Relaxed structures: amorphous Ga10Te85S5

A learned potential made each cell by melting and quenching, and DFT then relaxed it at 0 K.

A cell of the glass, with its volume free (10 Ga, 5 S and 85 Te atoms), relaxed in r2SCAN+rVV10:
100
Lattice="15.3089 0 0 0 15.3089 0 0 0 15.3089" pbc="T T T"
Ga 0.539 7.872 0.021
Te 9.926 8.119 0.057
Te 10.774 11.31 0.112
Ga 7.799 0.475 0.193
Te 10.294 1.347 0.199
S 13.524 8.055 0.219
Te 12.107 13.741 0.692
S 4.413 13.835 0.669
Ga 6.703 13.251 1.119
Te 4.892 10.184 1.245
Te 15.007 11.568 1.175
Te 14.601 2.226 1.376
Te 5.367 7.497 1.394
Te 1.182 0.202 1.768
Te 1.169 6.007 1.763
Te 6.101 3.765 2.143
Te 3.66 2.237 2.309
Te 7.284 11.091 2.409
S 7.157 15.192 2.401
Ga 4.81 15.22 2.528
Te 9.239 7.509 2.633
Te 13.71 5.746 2.795
Te 9.355 2.862 3.493
Te 11.691 1.371 3.556
Te 10.734 5.425 3.721
Te 1.83 8.266 3.843
Te 14.816 14.596 3.784
Te 14.354 9.726 3.989
Te 3.008 11.422 3.978
Te 4.626 7.449 4.089
Te 11.073 11.375 4.236
Te 1.211 3.354 4.51
Te 5.957 4.893 4.695
Te 4.046 13.992 4.707
Te 9.137 13.028 5.232
Te 14.583 5.298 5.322
Ga 15.149 1.258 5.462
Te 7.68 9.074 5.584
Te 0.994 11.506 5.986
Te 6.489 0.424 6.15
Te 12.617 1.705 6.191
Te 13.465 8.37 6.204
Te 10.833 9.422 6.233
Te 7.888 2.845 6.408
Te 5.416 10.442 6.456
Te 13.128 13.842 7.039
Te 3.546 6.15 7.07
Te 1.759 8.465 7.092
Te 2.518 3.415 7.181
Te 11.253 4.614 7.314
Te 1.54 0.545 7.351
Te 7.63 6.956 7.449
Te 10.383 13.831 7.659
Te 2.733 12.705 8.058
Te 13.921 11.409 8.275
Te 10.214 6.96 8.503
Te 7.382 14.221 8.569
Te 6.556 11.332 8.815
Te 7.096 3.644 9.127
Te 14.741 4.656 9.18
Ga 0.415 12.829 9.539
Te 9.013 1.698 9.629
Te 11.452 3.15 9.623
Te 15.226 0.181 9.823
Te 14.031 7.244 9.824
Te 1.124 8.693 9.779
Te 10.344 11.077 9.852
Te 4.299 5.927 10.058
Te 4.197 15.17 10.099
Te 3.394 3.276 10.16
Te 3.835 11.295 10.299
Te 6.535 8.515 10.425
Te 8.55 12.721 11.202
Te 0.872 3.65 11.303
Ga 2.004 14.915 11.504
Te 8.538 6.77 11.592
Te 11.05 14.453 11.651
Te 10.887 9.098 11.766
Te 1.459 12.279 11.897
Te 5.635 14.091 12.222
Te 13.53 0.539 12.404
Te 13.535 10.122 12.413
Te 12.1 5.766 12.503
Te 9.729 1.396 12.576
Te 5.82 9.843 12.789
Te 4.637 5.721 12.991
Te 3.528 8.242 13.064
Ga 13.837 7.581 13.186
S 0.686 6.862 13.291
Te 2.152 1.071 13.633
Ga 4.52 0.121 14.198
Te 7.605 6.881 14.183
Te 14.234 13.843 14.237
Te 6.141 2.185 14.482
S 7.826 13.711 14.54
Te 9.243 3.938 15.006
Te 0.276 4.134 14.983
Te 11.969 4.606 15.009
Ga 13.153 10.316 15.088
Te 1.749 10.143 15.237

A cell of the glass, with its volume free (10 Ga, 5 S and 85 Te atoms), relaxed in r2SCAN+rVV10:
100
Lattice="15.191 0 0 0 15.191 0 0 0 15.191" pbc="T T T"
Te 2.094 14.605 0.004
Te 11.783 2.786 0.18
Te 14.986 3.968 0.156
Te 7.151 7.021 0.834
Te 5.567 9.915 0.77
Te 13.45 15.105 0.913
Te 7.458 4.229 1.245
Te 11.171 5.454 1.22
Te 6.064 14.417 1.153
Te 2.951 8.886 1.271
Te 15.052 12.879 1.445
Te 3.436 5.909 1.555
S 14.661 7.766 1.578
Te 3.849 2.88 1.849
Ga 13.783 5.708 1.866
Te 3.68 13.355 2.079
Te 1.138 2.229 2.262
Te 12.827 11.348 2.359
Te 9.474 0.074 2.594
Ga 11.329 2.062 2.676
Te 10.746 8.216 2.737
Ga 13.293 8.779 3.083
Te 6.467 9.499 3.422
Te 13.497 0.967 3.657
S 10.455 3.87 3.763
Te 9.66 12.133 3.764
Te 2.378 9.77 3.852
S 14.039 5.181 4.029
Te 6.894 12.077 4.193
Te 8.098 1.66 4.526
Te 5.608 0.404 4.586
Te 6.142 5.391 4.877
Te 2 7.212 4.894
Te 2.317 14.656 4.896
Ga 12.206 4.412 5.114
Te 0.321 12.655 5.067
S 14 8.972 5.192
Te 9.793 9.531 5.172
Te 1.396 3.885 5.432
Ga 4.277 6.819 6.063
Ga 12.097 8.581 6.257
Te 12.622 2.193 6.49
Te 7.856 6.899 6.556
Te 12.124 13.321 6.744
Te 9.356 13.843 6.7
Te 5.745 8.924 6.791
Te 11.215 6.154 6.856
Te 6.699 2.812 7.033
Te 3.037 2.56 7.195
Te 15.052 5.387 7.333
Te 5.973 14.633 7.293
Te 4.412 12.161 7.353
Te 1.487 0.232 7.504
Te 1.616 9.841 7.685
Te 0.181 12.283 7.811
Te 8.842 10.996 7.876
S 12.637 9.548 8.291
Ga 11.404 11.493 8.406
Te 4.018 5.648 8.531
Te 8.346 4.204 8.609
Te 14.252 3.075 8.669
Ga 1.515 6.149 9.334
Te 8.907 8.422 9.326
Te 9.522 14.908 9.385
Te 5.15 8.02 9.556
Te 12.397 5.878 9.94
Ga 11.467 8.314 9.891
Te 3.762 12.46 10.011
Te 7.02 13.669 10.047
Te 0.95 8.576 10.061
Te 1.807 0.308 10.705
Te 4.077 1.896 10.738
Te 6.738 4.256 10.899
Te 11.164 12.239 10.931
Te 0.871 4.428 11.18
Te 5.774 10.832 11.442
Te 12.193 1.569 11.511
Te 12.447 9.863 11.796
Te 9.505 1.348 11.972
Te 13.491 14.232 12.01
Te 5.952 0.126 12.132
Te 5.04 6.778 12.33
Te 13.844 5.881 12.418
Te 0.336 11.644 12.39
Te 9.193 5.413 12.516
Te 8.463 9.594 12.65
Te 0.313 0.866 13.074
Te 3.973 9.291 13.054
Ga 7.509 7.205 13.426
Te 2.816 12.552 13.367
Te 6.723 3.34 13.96
Te 11.233 6.885 13.957
Te 6.075 12.899 14.081
Te 4.18 2.017 14.359
Te 2.068 5.464 14.421
Te 15.065 9.718 14.378
Te 9.151 0.372 14.707
Te 10.506 13.141 14.695
Te 12.393 10.357 14.869
Te 8.906 10.882 15.148

A cell of the glass, with its volume free (10 Ga, 5 S and 85 Te atoms), relaxed in r2SCAN+rVV10:
100
Lattice="15.1398 0 0 0 15.1398 0 0 0 15.1398" pbc="T T T"
Te 7.534 1.368 0.055
Te 8.945 9.559 0.226
Te 4.094 4.608 0.292
Te 7.534 7.121 0.288
Te 12.992 8.04 0.393
Te 3.946 9.285 0.494
Te 10.998 3.508 0.976
Te 5.599 13.046 1.099
Te 12.982 0.681 1.632
Te 0.789 2.015 1.668
Te 3.657 2.226 1.65
Te 12.987 11.637 1.837
Te 0.197 4.715 1.869
Te 9.916 5.622 2.379
Te 3.667 6.308 2.555
Te 1.678 13.892 2.598
Te 2.102 11.134 2.748
Te 6.712 11.052 2.705
Te 12.273 6.989 2.894
Ga 14.077 13.918 3.06
Te 6.352 6.358 3.391
Te 0.207 8.078 3.424
Te 10.601 11.478 3.438
Te 11.959 2.262 3.738
Te 9.786 14.08 3.747
Te 5.503 14.949 4.048
Te 8.461 2.523 4.23
Te 8.612 8.345 4.199
Te 5.72 2.896 4.52
Te 14.597 10.526 4.478
Te 4.691 10.795 4.655
Te 14.269 3.843 4.865
Ga 2.982 14.677 4.902
S 2.039 1.522 5.382
Te 13.726 13.892 5.617
Te 2.138 7.739 5.697
Te 1.871 4.962 5.797
Te 12.226 9.646 5.815
Te 6.066 5.372 5.966
Ga 11.105 14.129 6.016
Te 11.621 5.438 6.351
Te 7.087 10.991 6.446
Ga 8.344 1.457 6.575
Te 6.878 14.373 6.552
Te 3.064 12.828 6.739
Te 7.962 8.334 6.863
S 10.599 1.099 7.019
Te 13.876 2.12 7.191
Te 13.462 7.686 7.393
Ga 1.321 1.366 7.505
Te 10.541 12.155 7.685
Te 9.311 5.523 7.965
Te 4.12 7.929 8.025
Te 0.418 9.856 8.04
Te 4.843 0.736 8.17
Te 0.974 13.896 8.34
Te 6.807 2.775 8.382
Te 3.268 5.128 8.639
Te 13.021 4.269 8.833
Te 5.743 11.245 8.872
Ga 10.632 0.458 9.258
Te 8.808 13.719 9.275
Te 2.627 2.346 9.511
Te 11.012 8.967 9.516
Ga 2.285 8.787 9.666
Te 13.1 15.062 9.852
Te 6.676 8.732 10.003
S 9.875 2.397 10.327
Te 10.7 6.318 10.259
Te 14.412 10.897 10.38
Te 0.939 6.674 10.49
Te 7.577 1.203 10.91
Te 2.093 14.224 10.894
Te 7.183 5.816 11.04
S 3.224 10.344 10.994
Te 4.414 5.644 11.259
Te 9.016 9.834 11.285
Te 13.701 3.35 11.587
Ga 1.542 11.733 11.575
Te 14.244 8.34 11.95
Te 5.69 14.071 11.999
Ga 11.18 2.66 12.249
Ga 12.564 14.631 12.421
Te 11.757 12.146 12.563
Te 4.32 2.814 12.719
Te 8.284 14.661 13.165
S 11.089 0.827 13.518
Te 7.291 3.526 13.546
Te 10.759 8.606 13.542
Te 10.092 4.622 13.601
Te 13.475 5.751 13.633
Te 5.333 7.607 13.82
Te 4.094 0.207 13.883
Te 0.222 2.132 13.883
Te 1.446 8.927 14.038
Te 4.991 11.406 14.075
Te 0.904 11.593 14.119
Te 14.561 14.593 14.156
Te 1.067 5.321 14.417
Te 10.864 12.484 15.132

A cell of the glass, with its volume free (10 Ga, 5 S and 85 Te atoms), relaxed in r2SCAN+rVV10:
100
Lattice="15.1634 0 0 0 15.1634 0 0 0 15.1634" pbc="T T T"
Te 6.285 13.806 0.017
Te 10.191 9.913 0.454
Te 14.332 8.232 0.663
Te 1.883 1.723 0.974
Te 10.245 7.226 1.195
Te 13.063 12.316 1.198
Te 8.867 13.489 1.197
Te 14.64 14.641 1.348
Te 6.239 8.009 1.37
S 11.011 0.849 1.748
Te 1.746 4.405 1.687
Te 6.529 5.256 1.927
Ga 12.992 4.197 2.123
S 10.759 4.434 2.346
Te 4.038 0.734 2.364
Te 3.959 10.335 2.363
Te 8.039 11.232 2.54
Te 7.38 2.081 2.715
Te 2.173 12.47 2.724
Ga 12.872 0.554 2.95
Ga 9.96 2.397 3.016
Te 14.221 6.365 3.033
Te 2.421 8.095 3.02
Te 14.625 10.929 3.212
S 13.885 2.584 3.551
Te 10.696 12.612 4.22
Te 6.293 12.865 4.196
Te 12.058 10.112 4.332
Ga 3.08 1.395 4.697
Te 4.7 5.002 4.763
Te 9.276 8.261 4.824
Te 6.536 8.382 4.831
Te 2.162 3.846 4.888
Ga 6.411 2.924 4.979
Te 12.606 14.371 5.211
Te 8.147 14.635 5.176
Ga 12.808 3.261 5.482
Te 2.767 12.763 5.508
Te 12.54 5.864 5.561
Te 10.415 1.984 5.686
Te 2.16 8.004 5.791
Te 1.285 15.06 5.841
S 5.034 1.287 5.971
Te 14.654 8.685 6.011
Te 5.786 10.573 6.558
Te 8.298 3.648 6.661
S 14.175 2.284 6.979
Te 14.619 11.256 7.141
Te 8.578 12.838 7.423
Te 9.936 8.695 7.568
Ga 4.566 2.242 8.049
Te 5.071 4.838 8.009
Te 4.807 13.2 8.146
Te 11.786 5.302 8.347
Te 8.152 6.721 8.252
Te 4.555 8.782 8.386
Ga 14.024 3.871 8.536
Te 0.704 5.769 8.505
Te 1.55 10.72 8.851
Te 14.104 14.313 8.9
Te 2.203 1.607 8.975
Te 12.087 12.42 9.086
Te 6.428 0.748 9.3
Te 9.957 14.235 9.319
Te 13.47 7.39 9.594
Te 7.985 10.87 9.907
Te 6.691 8.23 10.159
Te 8.001 2.755 10.619
Te 5.534 12.051 10.556
Te 10.981 8.622 10.705
Te 5.375 5.282 10.824
Te 0.857 13.507 10.755
Te 0.464 9.181 10.907
Te 14.174 2.851 10.973
Te 3.237 7.149 11.021
Te 1.169 5.148 11.261
Te 3.198 2.466 11.444
Te 11.679 4.162 11.353
Te 4.686 15.141 11.607
Te 9.555 6.572 11.988
Te 13.413 11.24 12.295
Te 12.592 0.224 12.469
Te 8.908 0.998 12.518
Te 2.555 11.543 12.773
Te 0.164 15.103 12.984
Te 8.626 10.328 13.295
Te 13.616 7.139 13.442
Ga 6.54 0.673 13.495
Te 11.54 13.035 13.467
Te 5.132 7.994 13.953
Te 6.036 10.89 14.001
Ga 11.18 6.39 14.099
Te 3.094 13.917 14.075
Te 5.457 2.929 14.226
Te 11.31 3.653 14.157
Te 2.509 5.332 14.206
Te 0.041 11.382 14.461
Te 7.701 4.492 14.65
Te 2.306 8.027 14.788
Te 13.977 3.587 14.967

A cell of the glass, with its volume free (10 Ga, 5 S and 85 Te atoms), relaxed in r2SCAN+rVV10:
100
Lattice="15.2762 0 0 0 15.2762 0 0 0 15.2762" pbc="T T T"
Te 11.079 14.988 0.002
Te 3.547 0.563 0.078
Te 4.298 4.726 0.303
Te 14.952 9.588 0.525
Te 14.406 5.6 1
Te 4.632 13.088 1.088
Te 10.346 3.044 1.222
Te 9.253 8.776 1.184
Te 11.706 7.262 1.337
Te 3.235 7.484 1.273
Ga 9.139 13.675 1.281
Te 13.701 2.983 1.672
Te 7.718 6.496 1.765
Te 2.388 10.123 1.805
Te 13.617 12.094 1.932
Te 5.739 3.376 2.262
Te 7.431 0.075 2.352
Te 0.896 2.189 2.639
Te 12.378 14.673 2.668
Te 0.697 12.928 3.101
Te 4.124 1.298 3.236
Te 10.19 12.242 3.174
Te 0.671 6.309 3.35
Te 8.001 10.493 3.573
Te 9.263 3.756 3.718
Te 4.908 8.637 4.013
Te 11.147 6.899 4.512
Te 14.197 9.367 4.743
Te 9.676 1.24 4.793
Te 4.505 4.965 5.18
Te 14.313 5.041 5.193
Te 11.394 9.528 5.2
Te 0.626 2.711 5.418
Te 6.59 6.81 5.404
Te 12.325 1.87 5.557
Te 15.274 11.751 5.619
Te 6.625 12.044 5.573
Te 13.224 14.467 5.608
Te 2.013 14.73 5.575
Te 5.197 2.163 5.874
Te 3.355 9.435 6.152
Te 1.55 7.311 6.296
Te 10.867 13.19 6.684
Te 8.218 4.448 6.891
Te 4.337 14.755 7.083
Te 10.377 6.176 7.304
Te 3.144 5.253 7.642
Te 8.576 8.944 7.948
Te 8.138 11.834 7.862
Te 12.416 3.994 8.105
Te 12.796 8.195 8.178
Te 0.49 14.484 8.496
Te 14.767 2.351 8.575
Te 7.577 15.122 8.58
Te 0.662 10.278 8.65
Te 9.693 1.666 8.931
Te 5.112 3.102 8.855
Te 2.211 12.459 9.34
Te 11.845 13.106 9.278
Te 3.43 0.928 9.383
Te 7.408 5.298 9.635
Te 5.401 10.174 9.58
Te 10.726 9.333 9.683
Te 13.55 6.053 9.827
Te 3.633 8.218 10.267
Ga 10.91 15.176 10.512
Te 1.79 5.089 10.756
Ga 8.482 3.171 10.889
Te 0.483 8.918 11.063
Te 14.964 3.174 11.226
Te 14.772 14.227 11.22
Ga 7.26 15.163 11.169
S 8.618 11.123 11.489
Te 3.844 3.414 11.57
Te 10.6 6.485 11.554
S 6.834 1.987 11.949
Ga 6.382 11.101 11.873
Te 12.907 0.885 11.997
Te 13.767 10.693 12.119
Te 5.364 13.586 12.116
S 9.314 14.788 12.199
Te 6.288 5.843 12.418
Te 10.523 3.79 12.466
Ga 4.386 7.799 12.735
Ga 9.407 12.585 12.992
Te 8.483 7.547 13.075
S 2.375 11.258 13.07
Te 1.577 15.156 13.096
Te 2.265 6.899 13.967
Te 5.697 9.682 14.049
Ga 0.328 11.434 13.982
Te 11.779 12.516 14.065
Te 12.53 8.942 14.309
Te 2.408 2.957 14.455
Ga 6.322 13.92 14.561
Ga 3.579 11.162 14.941
S 8.073 12.418 14.895
Te 8.806 4.936 14.985
Te 7.149 1.094 15.088
Te 0.003 13.818 15.084

A cell of the glass, with its volume free (10 Ga, 5 S and 85 Te atoms), relaxed in r2SCAN+rVV10:
100
Lattice="15.2677 0 0 0 15.2677 0 0 0 15.2677" pbc="T T T"
Te 9.843 3.828 0.001
Te 15.229 12.387 0.137
Te 7.045 15.241 0.238
Te 9.888 0.874 0.275
Te 4.233 14.054 0.254
Te 14.59 2.623 0.564
Te 14.317 8.944 0.626
Te 5.983 4.44 1.345
Te 6.009 11.355 1.278
Te 5.965 7.23 1.366
Te 3.64 9.78 1.415
Te 10.883 6.995 1.522
Te 10.071 13.366 1.689
Te 13.571 6.591 1.987
Te 1.863 6.433 2.151
Te 1.921 11.853 2.185
Te 12.482 11.884 2.307
Te 11.558 1.994 2.452
Te 8.514 3.964 2.456
S 15.056 14.802 2.693
Te 6.577 1.344 2.817
Te 2.593 2.342 2.762
Te 10.44 9.242 3.219
Te 4.38 14.806 3.203
Te 14.099 3.478 3.304
Ga 4.171 6.884 3.281
Ga 0.415 1.38 3.833
Te 15.236 10.184 3.832
Te 6 12.42 3.795
Ga 13.407 13.846 3.865
Te 11.169 15.177 4.281
Te 5.47 4.9 4.595
Te 8.673 7.623 4.691
Ga 3.659 2.945 5.032
Te 3.416 8.429 5.244
Te 10.158 11.974 5.193
S 2.407 12.946 5.454
Te 13.128 8.91 5.594
Te 7.06 9.63 5.642
Ga 0.584 11.73 5.876
S 13.922 13.081 6.03
Te 4.526 0.67 6.119
S 0.339 0.885 6.087
Te 9.133 3.705 6.117
S 2.075 4.185 6.182
Ga 12.408 11.383 6.405
Te 8.547 1.094 6.699
Ga 2.168 14.807 6.684
Te 4.986 6.76 6.837
Te 13.765 4.309 7.064
Ga 0.589 2.798 7.392
Te 9.068 10.715 7.414
Te 11.027 0.222 7.591
Te 14.797 8.16 7.707
Te 5.256 12.07 7.653
Ga 3.426 4.881 7.912
Te 9.989 7.177 8.055
Te 7.946 5.135 8.327
Te 0.626 10.641 8.298
Te 5.363 3.198 8.523
Te 5.241 9.502 8.726
Te 7.469 13.104 8.939
Te 11.921 11.14 8.96
Te 12.255 3.061 9.18
Te 1.625 14.418 9.172
Te 1.646 2.023 9.674
Te 8.065 1.681 9.929
Te 13.003 13.513 9.974
Te 2.258 5.159 10.213
Te 2.905 9.206 10.18
Te 10.269 15.04 10.305
Te 13.417 5.283 10.415
Te 10.979 7.586 10.569
Te 5.903 14.81 10.709
Ga 4.747 4.395 10.831
Te 6.411 6.521 10.788
Te 4.104 12.56 11.175
Te 9.139 9.625 11.34
Te 0.23 7.888 11.9
Te 11.34 2.321 12.081
Te 13.605 9.939 12.105
Te 13.973 0.743 12.4
Te 11.462 12.465 12.411
Te 7.736 2.662 12.574
Te 4.308 8.498 12.595
Te 1.629 14.97 12.63
Te 5.944 11.104 12.722
Te 4.967 2.732 12.82
Te 12.294 4.82 12.997
Te 8.027 5.837 12.972
Te 7.658 13.608 12.954
Te 1.648 12.137 13.182
Te 8.424 8.517 13.792
Te 1.806 8.996 13.985
Te 12.914 14.17 14.142
Te 0.108 4.701 14.236
Te 12.144 8.766 14.176
Te 9.511 11.852 14.627
Te 2.278 0.753 15.119
Te 2.742 5.235 15.084
